Relaxed point defects in Sm4PdO7 (P-1)

Each is one defect in a periodic cell, named by the atoms that it adds and removes. Nearby atoms may have rearranged, and its site needn't be the most stable one. Unless it was free, the lattice is the bulk crystal's, which may come from another functional.

O in place of one Sm atom (O57Pd8Sm31, charge -1), loosely relaxed in r2SCAN:
96
Lattice="7.5911 7.1661 0.0038 -8.5989 4.5982 -7.0005 -3.6701 9.7363 6.9988" pbc="T T T"
O -4.162 10.849 -5.788
Sm -5.975 9.632 -5.095
O -0.213 11.754 -5.092
O -4.393 8.107 -4.775
O -8.265 9.456 -4.268
Sm -2.46 11.415 -4.344
O -1.41 9.381 -4.173
Pd -7.318 5.822 -3.572
O -5.389 5.224 -3.467
O -4.734 12.542 -3.512
O -1.732 13.529 -3.482
O -2.462 6.369 -3.445
O -5.732 9.433 -2.778
O 1.164 9.387 -2.773
Sm -4.653 7.394 -2.708
Sm 2.187 7.366 -2.606
Sm -3.927 14.596 -2.634
O -3.248 3.954 -2.063
O -9.393 11.096 -2.103
O -2.525 11.062 -2.087
Sm -1.816 2.175 -1.915
O -7.046 6.966 -1.855
Sm -7.919 9.281 -1.903
Sm -1.07 9.269 -1.87
O -0.224 6.942 -1.791
O -6.429 14.195 -1.783
Sm -4.763 11.067 -1.495
Sm 2.107 11.054 -1.469
Sm -4.046 18.313 -1.495
O -2.282 15.339 -1.261
O -3.041 8.168 -1.218
O 3.8 8.243 -1.199
Sm -1.469 12.911 -1.065
Sm -2.228 5.742 -0.996
Sm -8.338 12.884 -0.958
O -6.986 11.112 -0.776
O -0.119 11.086 -0.669
O -0.769 3.923 -0.645
O -10.675 13.146 -0.597
O -3.872 13.061 -0.614
O -6.249 18.322 -0.634
O -4.645 5.881 -0.52
O 2.185 5.868 -0.549
Pd 0.722 7.146 0.031
Pd -6.126 7.176 -0.02
Pd -12.213 14.329 0.022
Pd -5.387 14.304 -0.02
O -9.487 16.374 0.283
O -6.877 15.48 0.518
O -0.007 15.632 0.543
O 1.746 3.044 0.625
O -0.748 8.418 0.63
O 6.12 8.372 0.587
O -3.767 17.555 0.629
O -4.605 10.385 0.686
O 2.298 10.391 0.76
Sm -3.209 8.557 1.008
Sm -2.44 15.679 0.988
Sm 3.698 8.57 1.057
O -1.578 13.243 1.206
O -2.368 6.124 1.254
O -8.243 12.67 1.274
Sm -0.632 3.146 1.531
Sm 0.063 10.458 1.521
Sm -6.915 10.603 1.487
Sm -6.009 17.44 1.528
O 1.651 7.358 1.849
Sm -3.626 12.191 1.838
O -4.408 14.523 1.762
O 2.382 14.503 1.82
Sm 3.248 12.199 1.913
Sm -2.852 19.305 1.906
O -2.183 10.372 2.075
O 4.77 10.411 2.099
O -1.506 17.398 2.167
Sm -0.737 6.904 2.648
Sm -7.066 14.118 2.59
Sm 0.021 14.137 2.623
O -5.826 12.144 2.804
O 1.012 12.084 2.869
O -2.948 7.919 3.448
Pd -4.914 8.491 3.483
Pd 1.91 8.516 3.529
O -2.211 14.992 3.462
Pd -4.175 15.553 3.505
O 0.738 16.248 3.539
O -0.067 9.095 3.659
O -3.284 12.005 4.133
Sm -2.257 9.979 4.321
O 3.582 12.021 4.261
O 0.004 13.811 4.891
O -4.571 9.586 5.178
Sm 1.368 11.974 5.234
Sm -2.259 13.615 5.399
O -1.034 11.416 5.847
Sm 0.998 15.581 5.998

O in place of one Sm atom (O57Pd8Sm31, charge -3), relaxed in r2SCAN:
96
Lattice="7.5911 7.1661 0.0038 -8.5989 4.5982 -7.0005 -3.6701 9.7363 6.9988" pbc="T T T"
Sm -5.676 6.037 -5.991
O -4.106 10.77 -5.788
Sm -2.409 7.8 -5.421
O -4.606 7.877 -5.351
O -0.104 11.929 -5.203
Sm -6.061 9.557 -5.101
Sm -2.481 11.543 -4.358
O -8.365 9.452 -4.214
O -1.402 9.513 -4.213
O -5.466 5.236 -3.678
Pd -7.375 5.908 -3.521
O -2.331 6.333 -3.525
O -4.664 12.483 -3.544
Pd -6.63 13.013 -3.502
O -1.771 13.622 -3.46
O -5.938 9.725 -2.935
O 1.198 9.472 -2.79
Sm 2.225 7.426 -2.635
Sm -3.935 14.547 -2.646
O -3.369 3.903 -2.089
O -9.369 11.093 -2.085
O -2.503 11.071 -2.11
Sm -1.832 2.137 -1.902
Sm -7.888 9.269 -1.915
Sm -0.971 9.352 -1.941
O -0.193 6.997 -1.84
O -6.35 14.134 -1.812
O 0.398 14.038 -1.736
Sm 1.992 11.34 -1.552
Sm -4.754 10.938 -1.519
Sm -4.014 18.206 -1.48
O -2.763 8.094 -1.173
O 3.874 8.127 -1.234
O -4.12 8.652 -1.159
O -2.359 15.385 -1.211
Sm -2.366 5.759 -1.137
Sm -8.344 12.911 -1.033
Sm -1.536 12.923 -1.012
O -0.891 3.976 -0.819
O -6.986 11.1 -0.652
O -0.165 11.095 -0.652
O -6.208 18.278 -0.68
O 2.21 5.901 -0.617
O -3.921 13.023 -0.603
O -10.797 13.079 -0.607
O -4.584 5.851 -0.378
Pd 0.72 7.136 -0.011
Pd -6.094 7.152 -0.031
Pd -5.387 14.277 0
O -0.755 8.36 0.626
O 6.113 8.458 0.562
O 2.28 10.348 0.615
O -6.86 15.531 0.572
O 0.002 15.591 0.57
O 1.433 3.161 0.652
O -3.798 17.548 0.692
O -4.572 10.448 0.818
Sm 3.652 8.512 0.992
Sm -3.223 8.607 1.008
Sm -2.403 15.733 1.014
O -2.205 5.801 1.213
O -8.47 13.194 1.181
O -1.625 13.279 1.23
Sm -0.789 3.404 1.411
Sm 0.123 10.346 1.507
Sm -6.783 10.45 1.503
O 1.661 7.31 1.798
O -4.366 14.491 1.767
O 2.437 14.484 1.826
Sm 3.266 12.128 1.852
Sm -3.597 12.205 1.895
Sm -2.858 19.371 1.873
O 4.623 10.294 2.093
O -2.127 10.38 2.082
O -1.418 17.558 2.115
Sm -0.762 6.862 2.634
Sm 0.017 14.054 2.623
Sm -6.975 14.107 2.668
O 1.042 12.012 2.819
O -5.854 12.114 2.817
O -2.921 7.871 3.416
O -2.102 15.052 3.449
O -0.004 8.969 3.546
Pd -4.09 15.56 3.479
Pd 2.703 15.59 3.507
O 0.742 16.137 3.538
O -3.241 11.975 4.196
O 3.624 11.98 4.219
Sm -2.177 9.966 4.339
O -0.049 13.651 4.91
O -4.62 9.565 5.172
Sm 1.404 11.875 5.158
Sm -2.306 13.642 5.488
O -0.577 10.775 5.756
Sm 0.969 15.461 5.999
Pd -3.681 9.752 6.979

O in place of one Sm atom (O57Pd8Sm31, charge -2, atomic moments summing to 0.9 μB), loosely relaxed in r2SCAN:
96
Lattice="7.5911 7.1661 0.0038 -8.5989 4.5982 -7.0005 -3.6701 9.7363 6.9988" pbc="T T T"
Sm -5.675 6.034 -5.985
O -4.112 10.766 -5.781
Sm -2.408 7.798 -5.427
O -4.604 7.87 -5.337
O -0.11 11.922 -5.188
Sm -6.058 9.55 -5.097
Sm -2.488 11.522 -4.346
O -8.354 9.446 -4.212
O -1.41 9.499 -4.199
O -5.463 5.218 -3.668
Pd -7.361 5.896 -3.511
O -2.328 6.339 -3.516
O -4.667 12.49 -3.533
Pd -6.634 13.023 -3.504
O -1.765 13.591 -3.437
O -5.909 9.715 -2.919
O 1.157 9.436 -2.778
Sm 2.225 7.411 -2.638
Sm -3.924 14.562 -2.645
O -3.359 3.893 -2.095
O -2.546 11.014 -2.082
O -9.37 11.1 -2.09
Sm -1.826 2.128 -1.906
Sm -7.894 9.285 -1.922
Sm -1 9.313 -1.924
O -0.237 6.976 -1.825
O -6.349 14.142 -1.814
O 0.424 14.03 -1.738
Sm 1.997 11.274 -1.564
Sm -4.795 11.005 -1.521
Sm -4.017 18.222 -1.476
O -2.968 8.081 -1.169
O 3.868 8.129 -1.239
O -2.329 15.383 -1.215
Sm -2.352 5.731 -1.136
O -4.343 8.496 -1.064
Sm -8.349 12.927 -1.031
Sm -1.55 12.902 -1.032
O -0.892 3.963 -0.815
O -0.168 11.082 -0.665
O -6.209 18.283 -0.682
O 2.193 5.91 -0.609
O -6.99 11.119 -0.649
O -3.911 13.045 -0.611
O -10.793 13.088 -0.605
O -4.595 5.812 -0.391
Pd -6.002 7.214 -0.108
Pd -0.011 0.013 -0.01
Pd 0.699 7.143 -0.017
Pd -5.382 14.293 -0.005
O 0.082 15.603 0.521
O -0.807 8.374 0.576
O 6.11 8.446 0.572
O 2.289 10.339 0.615
O -6.857 15.533 0.568
O 1.439 3.159 0.653
O -3.787 17.55 0.687
O -4.534 10.469 0.792
Sm 3.659 8.505 0.993
Sm -2.39 15.741 1.004
Sm -3.185 8.654 1.078
O -2.195 5.791 1.21
O -8.476 13.201 1.184
O -1.586 13.307 1.204
Sm -0.78 3.391 1.409
Sm 0.144 10.343 1.503
Sm -6.767 10.474 1.506
O -4.346 14.516 1.75
O 1.643 7.319 1.797
O 2.452 14.501 1.806
Sm 3.28 12.118 1.855
Sm -3.574 12.237 1.899
Sm -2.863 19.367 1.884
O 4.631 10.29 2.096
O -2.103 10.417 2.095
O -1.396 17.555 2.109
Sm -0.75 6.854 2.637
Sm 0.025 14.066 2.639
Sm -6.971 14.113 2.66
O 1.049 12.033 2.796
O -5.83 12.127 2.805
O -2.911 7.895 3.399
O -2.102 15.05 3.444
Pd -4.882 8.437 3.495
O -0.004 8.975 3.531
Pd -4.09 15.563 3.475
O 0.753 16.148 3.531
O -3.238 11.98 4.196
O 3.631 11.993 4.214
Sm -2.166 9.983 4.354
O -0.047 13.662 4.906
O -4.619 9.556 5.179
Sm 1.411 11.884 5.154
Sm -2.304 13.64 5.495
O -0.569 10.788 5.758
Sm 0.971 15.466 6.007

O in place of one Pd atom (O57Pd7Sm32, charge -2), loosely relaxed in r2SCAN:
96
Lattice="7.5911 7.1661 0.0038 -8.5989 4.5982 -7.0005 -3.6701 9.7363 6.9988" pbc="T T T"
Sm -5.745 5.961 -5.854
O -4.079 10.709 -5.766
Sm -2.375 7.83 -5.509
O -0.127 11.917 -5.283
Sm -6.045 9.628 -5.109
O -4.607 7.827 -4.939
Sm -2.394 11.553 -4.389
O -8.319 9.522 -4.213
O -1.409 9.464 -4.213
O -5.092 5.189 -3.765
O -4.75 12.493 -3.566
O -2.419 6.437 -3.448
O -1.997 13.634 -3.41
O -5.754 9.359 -2.812
O 1.148 9.443 -2.801
Sm -4.658 7.324 -2.716
Sm -3.974 14.583 -2.696
Sm 2.216 7.432 -2.633
O -6.73 6.212 -2.494
O -2.557 11.052 -2.156
O -9.398 11.173 -2.126
O -3.257 3.945 -2.029
Sm -1.099 9.28 -1.907
Sm -7.993 9.384 -1.927
Sm -1.79 2.158 -1.844
O -0.215 6.971 -1.808
O -6.392 14.175 -1.819
Sm 1.986 11.283 -1.658
Sm -4.764 11.028 -1.543
Sm -4.03 18.218 -1.514
Sm 1.362 3.92 -1.449
O 0.334 14.296 -1.437
O -3.073 8.227 -1.238
O 3.856 8.174 -1.221
Sm -1.545 12.905 -1.173
O -2.398 15.525 -1.249
Sm -2.231 5.748 -0.99
Sm -8.368 12.969 -1.025
O -6.984 11.127 -0.779
O -0.194 11.106 -0.731
O -6.251 18.282 -0.683
O -0.835 3.953 -0.615
O 2.218 5.92 -0.559
O -10.751 13.059 -0.595
O -3.928 13.063 -0.647
O -4.662 5.975 -0.535
Pd 0.722 7.164 -0.001
Pd -5.4 14.319 -0.023
Pd -6.114 7.279 0.136
O -0.771 8.412 0.562
O 6.112 8.389 0.556
O 2.264 10.393 0.595
O -6.89 15.537 0.595
O 1.58 3.213 0.744
O -4.597 10.396 0.661
O -0.02 15.668 0.702
O -3.83 17.55 0.677
Sm -3.217 8.562 1
Sm 3.662 8.588 0.992
Sm -2.44 15.704 0.995
O -2.4 6.151 1.23
O -8.286 12.914 1.218
O -1.637 13.307 1.151
Sm 0.08 10.434 1.437
Sm -6.887 10.593 1.461
Sm -0.606 3.125 1.604
O 1.659 7.353 1.799
Sm 3.219 12.18 1.83
O -4.412 14.504 1.778
Sm -3.582 12.174 1.853
O 2.463 14.489 1.888
Sm -2.868 19.35 1.874
O 4.682 10.41 2.015
O -2.163 10.383 2.057
O -1.489 17.497 2.129
Sm -0.785 6.941 2.62
Sm -6.808 14.057 2.649
Sm -0.061 14.099 2.67
O -5.757 12.021 2.849
O 0.98 12.06 2.8
O -2.932 7.938 3.472
Pd -4.904 8.48 3.503
Pd 1.918 8.473 3.482
O -0.043 9.041 3.505
O -2.19 15.045 3.491
Pd -4.147 15.598 3.501
O 0.711 16.173 3.546
O -3.198 12.034 4.195
O 3.569 12.035 4.161
Sm -2.172 10.005 4.336
O -0.073 13.693 4.942
O -4.631 9.604 5.144
Sm 1.356 11.893 5.133
O -0.587 10.773 5.839
Sm 0.983 15.532 5.983
Pd 3.927 16.848 6.951

O in place of one Pd atom (O57Pd7Sm32, charge -4), loosely relaxed in r2SCAN:
96
Lattice="7.5911 7.1661 0.0038 -8.5989 4.5982 -7.0005 -3.6701 9.7363 6.9988" pbc="T T T"
O -4.101 10.71 -5.757
Sm -5.824 6.016 -5.718
Sm -2.342 7.78 -5.457
O -0.208 11.897 -5.252
Sm -6.101 9.479 -5.11
O -4.484 7.822 -4.944
O -8.418 9.605 -4.303
Sm -2.441 11.497 -4.334
O -1.415 9.447 -4.174
O -6.928 7.403 -4.104
O -5.198 5.144 -3.567
O -2.37 6.361 -3.454
O -4.729 12.496 -3.537
O -2.003 13.545 -3.324
O 1.135 9.394 -2.79
O -5.723 9.536 -2.817
Sm -5.057 7.292 -2.723
Sm -3.95 14.569 -2.687
Sm 2.252 7.427 -2.645
O -2.543 11.037 -2.082
O -9.36 11.158 -2.136
O -3.233 3.914 -2.029
Sm -7.941 9.28 -2.038
Sm -1.133 9.244 -1.879
Sm -1.76 2.178 -1.799
O -0.217 6.94 -1.806
O -6.379 14.129 -1.788
Sm 2.094 11.081 -1.551
Sm 1.284 4.025 -1.546
Sm -4.774 11.089 -1.514
O 0.504 14.189 -1.539
Sm -3.962 18.127 -1.491
O -2.411 15.601 -1.263
O -3.111 8.177 -1.233
O 3.825 8.265 -1.215
Sm -1.425 12.918 -1.143
Sm -2.287 5.769 -1.021
Sm -8.38 12.957 -1.001
O -7.005 11.079 -0.712
O -0.131 11.08 -0.745
O -6.227 18.264 -0.655
O -0.844 3.976 -0.626
O -4.732 5.888 -0.552
O 2.239 5.971 -0.621
O -10.792 13.008 -0.594
O -3.86 13.088 -0.606
Pd 0.74 7.179 -0.008
Pd -5.37 14.301 0.002
Pd 1.447 14.372 0.149
O 1.663 3.21 0.422
O -0.768 8.422 0.557
O 6.113 8.368 0.577
O -6.851 15.518 0.611
O 2.277 10.346 0.683
O -4.588 10.392 0.68
O -0.039 15.604 0.724
O -3.781 17.536 0.71
Sm -3.25 8.526 0.987
Sm 3.716 8.562 1.041
Sm -2.391 15.723 0.996
O -2.478 6.224 1.203
O -8.425 13.099 1.236
O -1.567 13.196 1.188
Sm -6.817 10.484 1.483
Sm 0.055 10.451 1.466
Sm -0.331 2.963 1.731
O 1.68 7.341 1.795
Sm -3.569 12.16 1.849
O -4.361 14.488 1.776
Sm 3.254 12.146 1.872
O 2.435 14.448 1.941
Sm -2.885 19.363 1.899
O -2.176 10.339 2.081
O 4.747 10.393 2.06
O -1.433 17.552 2.107
Sm -0.815 6.962 2.607
Sm -6.876 14.062 2.666
Sm -0.016 14.061 2.687
O -5.787 12.042 2.839
O 0.997 12.015 2.842
O -2.125 15.082 3.398
O -2.936 7.913 3.511
Pd 1.924 8.454 3.487
O -0.032 9.038 3.5
Pd -4.112 15.577 3.481
Pd 2.693 15.624 3.541
O 0.719 16.166 3.576
O -3.204 12.023 4.173
O 3.555 12.009 4.186
Sm -2.174 9.995 4.381
O -0.063 13.681 4.945
O -4.644 9.609 5.158
Sm 1.333 11.862 5.2
O -0.566 10.691 5.856
Sm 0.987 15.489 6.023
Pd 3.892 16.812 6.967

O in place of one Pd atom (O57Pd7Sm32, charge -3, atomic moments summing to 0.9 μB), loosely relaxed in r2SCAN:
96
Lattice="7.5911 7.1661 0.0038 -8.5989 4.5982 -7.0005 -3.6701 9.7363 6.9988" pbc="T T T"
Sm -5.779 5.926 -5.754
O -4.102 10.738 -5.756
Sm -2.356 7.765 -5.459
O -0.179 11.835 -5.269
Sm -6.062 9.586 -5.091
O -4.515 7.845 -4.92
Sm -2.41 11.506 -4.346
O -6.985 7.293 -4.205
O -1.42 9.43 -4.173
O -8.377 9.599 -4.25
O -5.178 5.196 -3.567
O -4.74 12.503 -3.538
O -2.392 6.363 -3.441
O -1.993 13.567 -3.363
O 1.144 9.402 -2.792
O -5.733 9.5 -2.81
Sm -4.9 7.329 -2.7
Sm -3.953 14.567 -2.671
Sm 2.238 7.416 -2.637
O -9.387 11.143 -2.109
O -2.528 11.066 -2.09
O -3.229 3.903 -2.016
Sm -7.942 9.312 -1.954
Sm -1.117 9.264 -1.879
Sm -1.761 2.16 -1.813
O -0.215 6.95 -1.804
O -6.397 14.141 -1.782
O -7.045 7.023 -1.648
Sm 2.083 11.122 -1.562
Sm -4.757 11.084 -1.514
Sm -4.014 18.175 -1.494
O -3.107 8.19 -1.247
O 3.841 8.215 -1.213
Sm -1.417 12.962 -1.156
O -2.358 15.496 -1.245
Sm -2.26 5.752 -1.011
Sm -8.388 12.952 -0.995
O -6.997 11.105 -0.702
O -0.126 11.105 -0.738
O -0.822 3.955 -0.61
O -4.696 5.912 -0.568
O 2.228 5.943 -0.587
O -10.788 13.02 -0.618
O -3.889 13.086 -0.607
O -6.247 18.265 -0.647
Pd 0.73 7.172 -0.001
Pd -5.392 14.301 0.007
Pd 1.455 14.375 0.091
O 1.658 3.239 0.603
O -0.773 8.42 0.555
O 6.12 8.37 0.572
O -6.882 15.512 0.623
O -4.58 10.384 0.674
O 2.286 10.363 0.668
O -0.031 15.603 0.672
O -3.797 17.515 0.689
Sm -3.234 8.529 0.989
Sm 3.709 8.57 1.034
Sm -2.406 15.696 1
O -2.455 6.2 1.211
O -8.455 13.13 1.246
O -1.593 13.243 1.178
Sm 0.069 10.437 1.458
Sm -6.808 10.464 1.492
Sm -0.471 3.049 1.676
O 1.676 7.363 1.798
Sm -3.571 12.164 1.849
O -4.389 14.483 1.791
Sm 3.246 12.157 1.875
O 2.416 14.455 1.898
Sm -2.894 19.328 1.895
O -2.166 10.352 2.069
O 4.736 10.405 2.058
O -1.431 17.519 2.111
Sm -0.81 6.952 2.627
Sm -6.865 14.05 2.678
Sm -0.021 14.06 2.673
O -5.785 12.026 2.838
O 0.992 12.021 2.836
O -2.944 7.91 3.486
Pd 1.918 8.465 3.497
O -0.043 9.034 3.521
O -2.151 15.048 3.456
Pd -4.126 15.568 3.502
Pd 2.684 15.617 3.518
O 0.713 16.153 3.559
O -3.202 12.026 4.183
O 3.56 12.007 4.19
Sm -2.177 9.994 4.359
O -0.062 13.684 4.944
O -4.639 9.597 5.14
Sm 1.333 11.865 5.194
Sm -2.331 13.7 5.503
O -0.6 10.738 5.855
Sm 0.984 15.505 6.015
Pd 3.901 16.807 6.954

Sm in place of one O atom (O55Pd8Sm33, charge +1), loosely relaxed in r2SCAN:
96
Lattice="7.5911 7.1661 0.0038 -8.5989 4.5982 -7.0005 -3.6701 9.7363 6.9988" pbc="T T T"
Sm -5.615 5.991 -6.028
O -4.045 10.773 -5.745
Sm -2.36 7.808 -5.471
O 0.024 11.897 -5.18
Sm -6.019 9.63 -5.129
O -4.613 7.843 -4.952
Sm -2.385 11.455 -4.294
O -1.385 9.442 -4.169
O -8.255 9.522 -4.177
O -5.352 5.324 -3.611
O -4.455 12.446 -3.551
Pd -7.313 5.866 -3.52
O -2.513 6.417 -3.478
Pd -6.478 12.722 -3.544
O -1.668 13.569 -3.47
O -5.7 9.434 -2.81
Sm -4.655 7.441 -2.68
O 1.187 9.461 -2.74
Sm 2.146 7.413 -2.553
Sm -4.009 14.593 -2.614
O -3.252 3.961 -2.082
O -0.269 6.999 -2.005
O -9.425 11.098 -2.036
O -2.442 11.123 -2.046
Sm -1.82 2.155 -1.88
Sm -7.926 9.328 -1.883
Sm -1.068 9.268 -1.867
O -7.068 6.997 -1.826
O -6.297 14.194 -1.736
Sm -4.707 11.039 -1.502
Sm 2.115 11.182 -1.539
Sm -4.077 18.274 -1.451
O -3.106 8.312 -1.269
O -2.309 15.337 -1.233
Sm -2.216 5.794 -1.056
O 3.829 8.188 -1.133
Sm -8.295 12.957 -1.085
Sm -1.541 13.018 -1.114
O -0.839 3.979 -0.673
O -6.961 11.125 -0.748
O -4.666 5.997 -0.605
O -0.09 11.097 -0.601
O -10.749 13.073 -0.561
O -3.907 13.074 -0.557
O -6.265 18.275 -0.638
O 2.303 5.779 -0.514
Pd -12.207 14.314 0.028
Pd -5.408 14.347 0.03
Pd 1.417 14.357 0.009
Pd 0.596 6.734 0.054
O -0.923 8.294 0.55
O 6.237 8.45 0.6
O 2.522 10.42 0.609
O -6.92 15.569 0.607
O -0.081 15.594 0.614
O 1.607 3.174 0.672
O -4.648 10.367 0.688
O -3.811 17.529 0.689
Sm -3.282 8.512 0.982
Sm -2.497 15.724 1.023
Sm 4.075 8.577 1.079
O -2.454 6.108 1.19
Sm 1.075 8.886 1.235
O -8.399 13.109 1.186
O -1.565 13.116 1.275
Sm -0.554 3.285 1.518
Sm -6.888 10.51 1.46
Sm -0.494 11.234 1.547
O -4.438 14.424 1.808
O 2.352 14.521 1.839
Sm -3.768 12.166 1.88
Sm 3.268 12.205 1.893
Sm -2.826 19.313 1.896
O -2.355 10.322 2.142
O 4.82 10.448 2.153
O -1.47 17.491 2.166
Sm -6.897 14.072 2.64
Sm -0.94 6.803 2.727
Sm 0.003 14.262 2.735
O -5.869 12.04 2.834
O 1.03 12.152 2.823
O 0.082 8.852 3.323
O -2.211 15.054 3.446
Pd -4.216 15.605 3.428
O -2.98 7.864 3.48
Pd 2.673 15.635 3.534
O 0.738 16.257 3.597
O -3.281 11.974 4.202
O 3.607 12.04 4.198
Sm -2.264 9.955 4.391
O -0.045 13.689 4.913
Sm 1.413 11.882 5.135
O -4.589 9.556 5.231
Sm -2.289 13.619 5.482
O -0.568 10.754 5.694
Sm 0.959 15.495 6.017

Sm in place of one O atom (O55Pd8Sm33, charge +3), loosely relaxed in r2SCAN:
96
Lattice="7.5911 7.1661 0.0038 -8.5989 4.5982 -7.0005 -3.6701 9.7363 6.9988" pbc="T T T"
Sm -5.588 5.987 -5.958
O -4.045 10.721 -5.756
Sm -2.316 7.774 -5.457
O -0.018 11.918 -5.154
Sm -5.934 9.61 -5.091
O -4.556 7.83 -4.86
Sm -2.425 11.478 -4.318
O -1.363 9.478 -4.178
O -4.625 12.528 -3.653
O -5.401 5.36 -3.533
Pd -7.361 5.908 -3.494
Pd -0.461 5.832 -3.365
O -2.435 6.367 -3.422
O -1.725 13.629 -3.424
O -5.754 9.492 -2.774
Sm -4.706 7.483 -2.628
Sm -3.967 14.628 -2.637
O 1.15 9.168 -2.386
O -3.38 3.788 -2.122
O -2.6 11.124 -2.081
O -9.304 11.214 -2.112
Sm -1.834 2.058 -1.914
Sm -1.244 9.309 -1.895
O -7.102 7.031 -1.809
Sm -7.942 9.402 -1.847
O -6.19 14.133 -1.673
Sm 1.995 11.199 -1.564
Sm -4.87 11.326 -1.571
O -0.241 6.768 -1.515
Sm -3.923 18.111 -1.46
O -2.446 15.708 -1.272
O -3.064 8.129 -1.235
Sm -2.415 5.645 -1.144
O 3.712 8.017 -1.076
Sm -1.499 12.931 -1.016
Sm -8.252 13.031 -1.044
O -0.175 11.143 -0.753
O -0.916 3.806 -0.712
O -7.006 11.131 -0.668
O -6.171 18.23 -0.643
O -4.672 5.881 -0.503
O -10.745 13.018 -0.532
O -3.795 13.222 -0.513
O 1.927 5.945 -0.201
Sm 1.237 8.199 -0.112
Pd 1.435 14.33 0.012
Pd -4.614 21.446 0.035
Pd -5.336 14.418 0.095
Pd -0.026 5.85 0.401
O -0.078 15.563 0.542
O 6.192 8.377 0.6
O -0.779 8.694 0.582
O 2.223 10.214 0.617
O -4.535 10.451 0.581
O -6.904 15.566 0.632
O 1.643 3.175 0.719
O -3.777 17.537 0.752
Sm -3.203 8.635 0.965
Sm -2.48 15.728 0.997
O -2.052 6.102 1.065
Sm 3.99 8.662 1.128
O -8.466 13.242 1.232
O -1.404 12.959 1.299
Sm -6.706 10.404 1.448
Sm -0.547 3.167 1.506
Sm -0.169 10.758 1.552
O 2.453 14.529 1.783
Sm -2.84 19.343 1.836
Sm -3.592 12.197 1.898
Sm 3.268 12.2 1.886
O -4.368 14.545 1.918
O 4.807 10.506 2.079
O -1.388 17.547 2.066
O -2.292 10.358 2.191
O 0.332 5.195 2.391
Sm -6.869 14.028 2.635
Sm 0.036 14.097 2.688
Sm -0.814 7.197 2.752
O -5.799 12.028 2.784
O 1.139 12.142 2.829
Pd 1.939 8.451 3.218
O -2.942 7.831 3.443
Pd -4.862 8.427 3.497
O 0.006 9.184 3.497
O -2.168 14.994 3.502
O 0.796 16.202 3.541
O -3.273 11.979 4.245
O 3.608 12.023 4.162
Sm -1.302 17.005 4.178
Sm -2.219 9.972 4.418
O -0.032 13.766 4.973
Sm 1.43 11.873 5.149
O -4.579 9.506 5.221
Sm -2.265 13.539 5.522
O -0.602 10.864 5.784
Sm 1.109 15.469 6.042

Sm in place of one O atom (O55Pd8Sm33, charge +5), loosely relaxed in r2SCAN:
96
Lattice="7.5911 7.1661 0.0038 -8.5989 4.5982 -7.0005 -3.6701 9.7363 6.9988" pbc="T T T"
Pd -1.089 11.674 -6.958
O -6.787 7.839 -6.146
O -3.99 9.521 -5.576
O -0.299 11.785 -5.066
Sm -6.236 9.897 -4.949
Sm -2.582 11.314 -4.259
O -8.379 9.479 -4.219
O -1.34 9.403 -4.108
O -5.403 5.481 -3.713
O -4.705 12.398 -3.696
Pd -0.535 5.946 -3.505
O -2.511 6.52 -3.465
Pd 0.182 13.045 -3.501
O -1.796 13.479 -3.437
O -5.685 9.408 -2.817
O 1.197 9.433 -2.751
Sm -3.859 14.558 -2.685
Sm -4.63 7.434 -2.552
Sm 2.233 7.444 -2.616
O -3.255 4.025 -2.087
O -9.404 11.114 -2.094
O -2.557 11.088 -2.013
Sm -1.828 2.218 -1.95
Sm -7.967 9.278 -1.858
O -0.199 6.94 -1.766
O -7.076 6.995 -1.823
Sm -1.054 9.302 -1.807
O -6.329 14.148 -1.814
Sm 1.154 4.16 -1.569
Sm -4.055 18.34 -1.556
Sm 2.068 11.177 -1.533
Sm -4.782 11.096 -1.442
O -3.035 8.225 -1.198
O 3.856 8.255 -1.232
O -2.291 15.34 -1.247
Sm -8.304 12.825 -1.079
Sm -2.213 5.81 -0.982
Sm -1.5 12.931 -1.002
O -6.259 18.196 -0.777
O -6.995 11.073 -0.689
O -0.111 11.149 -0.692
O -0.868 3.886 -0.561
O -4.648 6.004 -0.639
O -4.028 13.165 -0.574
O -10.657 13.277 -0.495
O 2.347 5.981 -0.442
Pd -6.143 7.209 0.007
Pd 0.754 7.198 0.018
Pd -5.475 14.436 0.014
Sm -8.399 17.571 0
O -0.732 8.439 0.576
O 2.328 10.501 0.627
O -0.025 15.596 0.617
O -3.745 17.596 0.625
O 5.843 7.979 0.66
O -4.562 10.434 0.704
O -7.084 15.718 0.693
Sm -9.634 15.037 0.925
Sm -3.181 8.634 1.027
Sm 3.632 8.753 0.991
Sm -2.417 15.692 0.99
O -2.39 6.234 1.21
O -8.442 13.152 1.236
O -1.653 13.347 1.232
Sm -6.767 10.446 1.518
Sm 0.08 10.452 1.452
Sm -5.752 17.549 1.533
Sm -0.573 3.103 1.576
O 1.669 7.46 1.789
Sm 3.323 12.271 1.8
O -4.506 14.62 1.794
O 2.405 14.559 1.818
Sm -3.606 12.246 1.883
O 4.791 10.419 2.031
Sm -2.814 19.217 1.981
O -2.125 10.46 2.091
O -1.406 17.481 2.139
Sm -0.819 6.961 2.658
O 1.064 12.133 2.702
Sm -6.881 14.145 2.664
Sm -0.032 14.131 2.667
O -5.822 12.123 2.804
O -2.897 7.991 3.476
Pd -4.873 8.482 3.507
Pd 1.974 8.474 3.485
O -2.255 15.106 3.477
O 0.039 9.073 3.591
O 0.756 16.173 3.635
O 3.733 12.015 4.124
O -3.236 12.121 4.219
Sm -2.146 10.121 4.337
Sm 1.577 11.708 4.772
O -0.121 13.73 4.983
O -4.528 9.631 5.162
O -0.534 10.993 5.793
Sm 1.082 15.792 5.999
